Relaxed surfaces of CuTi2 (I4/mmm)

Miller indices refer to the conventional cell with roughly a = 2.9 Å, c = 10.6 Å. A slab's termination, or an adsorbate's site, needn't be the most stable one. Unless it was free, the lattice is the bulk crystal's, which may come from another functional.

A (001) slab (2 Cu and 4 Ti atoms), relaxed in RPBE with the first 3 atoms held:
6
Lattice="2.9651 0 0 0 2.9651 0 0 0 23.8068" pbc="T T F"
Cu 0 0 6.166
Ti 1.483 1.483 7.85
Ti 0 0 9.77
Cu 1.483 1.483 11.549
Ti 0 0 13.293
Ti 1.483 1.483 15.119

A (001) slab with H added as an adsorbate (10 Cu, 1 H and 20 Ti atoms), relaxed in RPBE with the first 15 atoms held:
31
Lattice="2.9651 5.9301 0 -5.9301 2.9651 0 0 0 23.8068" pbc="T T F"
Cu 0 0 6.166
Cu -2.965 2.965 6.166
Cu 0 2.965 6.166
Cu -2.965 5.93 6.166
Cu 0 5.93 6.166
Ti -1.483 1.483 7.85
Ti -4.448 4.448 7.85
Ti -1.483 4.448 7.85
Ti 1.483 4.448 7.85
Ti -1.483 7.413 7.85
Ti 0 0 9.77
Ti -2.965 2.965 9.77
Ti 0 2.965 9.77
Ti -2.965 5.93 9.77
Ti 0 5.93 9.77
Cu -1.463 1.505 11.556
Cu -4.448 4.447 11.559
Cu -1.501 4.424 11.558
Cu 1.506 4.431 11.557
Cu -1.506 7.43 11.558
Ti 0 5.929 13.213
Ti -5.921 2.968 13.325
Ti -2.967 2.974 13.324
Ti 0.002 2.954 13.325
Ti -2.974 5.927 13.324
Ti -1.529 1.458 15.15
Ti -1.435 4.472 15.149
Ti 1.458 4.492 15.149
Ti -1.459 7.366 15.149
Ti -4.447 4.447 15.165
H 0.01 5.94 16.032

A (001) slab with H added as an adsorbate (10 Cu, 1 H and 20 Ti atoms), relaxed in RPBE with the first 15 atoms held:
31
Lattice="2.9651 5.9301 0 -5.9301 2.9651 0 0 0 23.8068" pbc="T T F"
Ti -1.483 1.483 6.195
Ti -4.448 4.448 6.195
Ti -1.483 4.448 6.195
Ti 1.483 4.448 6.195
Ti -1.483 7.413 6.195
Ti 0 0 8.023
Ti -2.965 2.965 8.023
Ti 0 2.965 8.023
Ti -2.965 5.93 8.023
Ti 0 5.93 8.023
Cu -1.483 1.483 9.77
Cu -4.448 4.448 9.77
Cu -1.483 4.448 9.77
Cu 1.483 4.448 9.77
Cu -1.483 7.413 9.77
Ti 0 5.93 11.523
Ti -5.919 2.976 11.553
Ti -2.976 2.976 11.553
Ti 0.011 2.954 11.553
Ti -2.976 5.919 11.553
Ti -1.519 1.487 13.456
Ti -4.448 4.448 13.55
Ti -1.446 4.443 13.456
Ti 1.487 4.484 13.456
Ti -1.487 7.376 13.456
Cu -2.957 2.971 15.151
Cu -0.008 2.959 15.151
Cu -2.971 5.938 15.151
Cu 0 5.93 15.179
Cu -2.959 8.887 15.151
H -4.448 4.448 15.528
